Relaxed structures: Fddd InOF(100) on I-42d CuInS2(110)

2 cells of InOF(100) on 2 of CuInS2(110), with [01-1] along [1-11]; the film is strained by +3.3% and −2.5% in the plane and −0.3% along its normal. The learned potential PET-MAD placed the film on the substrate, for up to three pairs of terminations. DFT then relaxed up to 6 Å on each side of the interface, with the rest of the substrate held and the rest of the film rigid, and the same atoms of each slab alone.

The interface (24 Cu, 44 F, 68 In, 44 O and 48 S atoms), relaxed in r2SCAN+rVV10:
228
Lattice="6.7768 0 0 2.1414 12.7362 0 0 0 56" pbc="T T F"
S 1.046 3.769 6.611
S 5.505 10.137 6.611
S 5.702 0.843 6.735
S 3.384 7.211 6.735
In 1.35 5.997 7.343
In 5.809 12.365 7.343
Cu 5.923 2.984 7.411
Cu 3.605 9.352 7.411
Cu 2.058 3.312 8.593
Cu 6.517 9.68 8.593
S 4.342 3.916 8.68
S 2.024 10.284 8.68
In 0.067 0.03 8.76
In 4.526 6.399 8.76
S 2.329 0.976 8.9
S 6.788 7.344 8.9
S 1.138 4.064 10.585
S 5.597 10.432 10.585
Cu 3.407 -0.001 10.695
In 5.593 3.179 10.695
Cu 1.089 6.367 10.695
In 3.276 9.547 10.695
S 5.591 0.704 10.82
S 3.273 7.072 10.82
S 2.187 0.704 12.531
S 6.646 7.072 12.531
Cu 0 0 12.644
In 2.23 3.184 12.644
Cu 4.459 6.368 12.644
In 6.689 9.552 12.644
S 4.546 4.072 12.757
S 2.228 10.441 12.757
S 5.705 0.888 14.475
S 3.387 7.257 14.475
In 3.388 0 14.588
Cu 5.618 3.184 14.588
In 1.071 6.368 14.588
Cu 3.3 9.552 14.588
S 1.028 3.888 14.7
S 5.487 10.256 14.7
S 4.416 3.888 16.418
S 2.099 10.256 16.418
In 0 0 16.531
Cu 2.23 3.184 16.531
In 4.459 6.368 16.531
Cu 6.689 9.552 16.531
S 2.316 0.888 16.644
S 6.775 7.257 16.644
S 1.157 4.072 18.362
S 5.617 10.441 18.362
Cu 3.388 0 18.475
In 5.618 3.184 18.475
Cu 1.071 6.368 18.475
In 3.3 9.552 18.475
S 5.575 0.704 18.587
S 3.257 7.072 18.587
S 2.187 0.704 20.305
S 6.646 7.072 20.305
Cu 0 0 20.418
In 2.23 3.184 20.418
Cu 4.459 6.368 20.418
In 6.689 9.552 20.418
S 4.546 4.072 20.531
S 2.228 10.441 20.531
S 5.705 0.888 22.249
S 3.387 7.257 22.249
In 3.388 0 22.362
Cu 5.618 3.184 22.362
In 1.071 6.368 22.362
Cu 3.3 9.552 22.362
S 1.028 3.888 22.475
S 5.487 10.256 22.475
S 4.337 3.93 24.102
Cu 6.734 9.548 24.248
S 2.128 10.228 24.187
Cu 2.168 3.172 24.348
In 4.485 6.397 24.332
In 8.851 12.699 24.315
S 2.234 0.882 24.415
S 6.843 7.258 24.468
S 5.623 10.538 26.007
In 5.571 3.184 26.115
S 1.069 4.094 26.131
S 5.307 0.736 26.235
Cu 1.222 6.433 26.275
In 3.375 9.615 26.277
Cu 3.092 0.069 26.422
S 3.494 7.138 26.502
In 6.91 9.103 27.569
Cu 2.113 12.502 27.587
S 4.132 4.137 27.852
S 1.801 0.906 28.139
Cu 4.889 6.402 28.196
S 2.088 10.392 28.22
S 7.206 6.792 28.412
In 1.71 3.375 28.47
F 5.303 9.443 28.871
F 6.649 3.814 29.457
O 2.406 4.359 30.247
In 4.624 4.077 30.298
O 4.425 6.269 30.305
In 2.318 6.566 30.255
O 5.877 12.32 30.352
In 1.714 0.171 30.539
O 3.554 10.848 30.574
In 5.505 10.281 30.77
F 4.68 2.121 31.038
F 1.159 2.138 31.06
F 6.261 8.364 31.12
F 2.31 8.476 31.102
In 4.763 0.201 32.004
In 1.223 4.004 32.029
O 1.14 6.14 31.998
In 5.674 6.58 32.044
O 2.244 12.616 32.028
O 5.79 4.43 32.054
In 2.352 10.382 32.134
O 7.006 10.736 32.221
F 2.634 0.544 32.749
F 4.482 9.749 32.828
F 3.205 3.629 32.877
F 3.758 6.875 32.969
In 0.696 0.832 33.797
O 5.251 1.192 33.818
O 0.605 2.968 33.803
In 5.161 3.344 33.773
In 1.788 7.13 33.774
O 6.38 7.518 33.842
O 1.767 9.271 33.839
In 6.38 9.671 33.918
F 2.939 11.56 34.544
F 1.824 5.225 34.67
F 5.132 5.231 34.712
F 6.122 11.618 34.722
In 4.103 0.782 35.586
O 1.893 1.175 35.554
O 4.007 2.932 35.556
In 1.798 3.323 35.587
In 5.174 7.15 35.586
O 2.963 7.543 35.554
O 5.078 9.3 35.556
In 2.868 9.691 35.587
F 6.073 0.471 36.441
F 6.606 3.648 36.441
F 7.143 6.839 36.441
F 7.677 10.016 36.441
In 1.263 0.141 37.299
In 4.639 3.965 37.299
O 2.426 4.363 37.331
O 4.545 6.112 37.329
In 2.334 6.509 37.299
In 5.709 10.334 37.299
O 3.497 10.731 37.331
O 5.616 12.48 37.329
F 1.256 2.054 38.197
F 4.639 2.053 38.199
F 2.326 8.422 38.197
F 5.709 8.421 38.199
In 4.651 0.139 39.099
In 1.25 3.966 39.097
O 5.816 4.359 39.066
O 1.154 6.116 39.067
In 5.721 6.507 39.099
In 2.321 10.334 39.097
O 6.887 10.727 39.066
O 2.225 12.484 39.067
F 2.682 0.464 39.952
F 3.22 3.655 39.953
F 3.753 6.832 39.952
F 4.29 10.023 39.953
In 0.715 0.781 40.81
O 5.279 1.179 40.842
O 0.622 2.928 40.841
In 5.187 3.325 40.811
In 1.786 7.15 40.81
O 6.35 7.547 40.842
O 1.692 9.296 40.841
In 6.257 9.693 40.811
F 1.786 5.237 41.71
F 5.179 5.238 41.709
F 2.856 11.605 41.71
F 6.25 11.606 41.709
In 4.103 0.782 42.608
O 1.893 1.175 42.577
O 4.007 2.932 42.578
In 1.798 3.323 42.61
In 5.174 7.15 42.608
O 2.963 7.543 42.577
O 5.078 9.3 42.578
In 2.868 9.691 42.61
F 6.601 3.676 43.394
F 7.672 10.044 43.394
F 6.055 0.512 43.51
F 7.125 6.88 43.51
In 4.668 4.041 44.224
In 5.738 10.409 44.224
In 1.254 0.152 44.349
In 2.325 6.52 44.349
O 2.465 4.359 44.38
O 4.54 6.173 44.353
O 3.536 10.727 44.38
O 5.611 12.542 44.353
F 1.215 2.111 45.145
F 2.286 8.479 45.145
F 4.566 2.153 45.349
F 5.637 8.521 45.349
O 5.796 4.393 46.009
O 6.867 10.761 46.009
O 1.164 6.083 46.105
O 2.235 12.451 46.105
In 4.61 0.112 46.154
In 1.337 3.965 46.202
In 5.681 6.48 46.154
In 2.408 10.333 46.202
F 2.621 0.525 46.9
F 3.692 6.893 46.9
F 3.26 3.785 47.252
F 4.33 10.153 47.252
In 5.177 3.005 47.421
In 6.248 9.373 47.421
In 0.697 0.847 47.836
O 0.497 2.927 47.789
In 1.767 7.215 47.836
O 1.568 9.295 47.789
O 5.261 1.036 47.889
O 6.331 7.404 47.889
F 2.186 6.105 49.385
F 3.257 12.473 49.385

The strained slab of Fddd InOF(100) alone (44 F, 44 In and 44 O atoms), relaxed in r2SCAN+rVV10:
132
Lattice="6.7768 0 0 2.1414 12.7362 0 0 0 34.56" pbc="T T F"
F 5.463 3.243 7.008
F 6.535 9.611 7.009
In 4.52 4.016 8.52
O 4.678 6.167 8.526
In 5.591 10.384 8.52
O 5.748 12.535 8.526
O 2.478 4.477 8.649
O 3.548 10.845 8.65
In 1.656 0.16 9.009
In 2.727 6.528 9.009
F 1.021 2.11 9.071
F 2.091 8.478 9.072
F 4.516 2.183 9.64
F 5.586 8.551 9.64
In 1.231 3.932 10.231
O 5.855 4.36 10.233
In 2.301 10.3 10.231
O 6.926 10.728 10.233
In 4.697 0.161 10.256
O 1.119 6.169 10.337
In 5.767 6.529 10.256
O 2.189 12.537 10.337
F 2.553 0.58 11.03
F 3.624 6.949 11.029
F 3.128 3.741 11.297
F 4.199 10.11 11.297
In 5.136 3.32 11.944
In 6.207 9.688 11.944
O 0.588 2.926 12.018
O 1.658 9.294 12.019
In 0.596 0.792 12.13
O 5.219 1.166 12.06
In 1.666 7.16 12.13
O 6.29 7.535 12.06
F 5.083 5.254 12.852
F 6.154 11.622 12.851
F 1.715 5.258 12.999
F 2.786 11.626 12.999
In 4.095 0.78 13.806
O 1.885 1.173 13.775
O 3.999 2.929 13.776
In 1.79 3.321 13.808
In 5.166 7.148 13.806
O 2.955 7.541 13.775
O 5.07 9.297 13.776
In 2.86 9.689 13.808
F 6.064 0.469 14.662
F 6.598 3.646 14.662
F 7.135 6.837 14.662
F 7.669 10.014 14.662
In 1.255 0.139 15.52
In 4.631 3.963 15.52
O 4.537 6.11 15.55
In 2.326 6.507 15.52
In 5.701 10.331 15.52
O 5.608 12.478 15.55
O 2.418 4.36 15.551
O 3.489 10.729 15.551
F 1.248 2.052 16.418
F 4.631 2.05 16.419
F 2.318 8.42 16.418
F 5.701 8.418 16.419
In 4.643 0.137 17.319
In 1.242 3.964 17.318
O 5.809 4.357 17.286
O 1.146 6.113 17.288
In 5.713 6.505 17.319
In 2.313 10.332 17.318
O 6.879 10.725 17.286
O 2.217 12.481 17.288
F 2.674 0.462 18.173
F 3.212 3.653 18.173
F 3.745 6.83 18.173
F 4.282 10.021 18.173
In 0.707 0.779 19.031
In 5.179 3.323 19.031
In 1.778 7.147 19.031
In 6.249 9.691 19.031
O 5.271 1.176 19.063
O 0.614 2.926 19.061
O 6.342 7.544 19.063
O 1.684 9.294 19.061
F 1.778 5.234 19.931
F 5.171 5.236 19.929
F 2.848 11.602 19.931
F 6.242 11.604 19.929
In 4.095 0.78 20.829
O 1.885 1.173 20.798
O 3.999 2.929 20.799
In 1.79 3.321 20.831
In 5.166 7.148 20.829
O 2.955 7.541 20.798
O 5.07 9.297 20.799
In 2.86 9.689 20.831
F 6.593 3.673 21.614
F 7.664 10.041 21.614
F 6.047 0.509 21.73
F 7.117 6.878 21.73
In 4.66 4.039 22.445
In 5.73 10.407 22.445
In 1.246 0.15 22.57
O 2.457 4.356 22.601
O 4.532 6.171 22.573
In 2.317 6.518 22.57
O 3.528 10.725 22.601
O 5.603 12.539 22.573
F 1.207 2.109 23.366
F 2.278 8.477 23.366
F 4.558 2.15 23.57
F 5.629 8.518 23.57
O 5.788 4.39 24.23
O 6.859 10.758 24.23
O 1.156 6.08 24.326
O 2.227 12.448 24.326
In 4.602 0.11 24.375
In 1.329 3.963 24.423
In 5.673 6.478 24.375
In 2.4 10.331 24.423
F 2.613 0.523 25.12
F 3.684 6.891 25.12
F 3.252 3.783 25.473
F 4.322 10.151 25.473
In 5.169 3.002 25.641
In 6.24 9.37 25.641
O 7.266 2.924 26.01
O 8.337 9.293 26.01
In 0.689 0.844 26.056
O 5.253 1.034 26.11
In 1.759 7.212 26.056
O 6.323 7.402 26.11
F 2.178 6.103 27.605
F 3.249 12.471 27.605
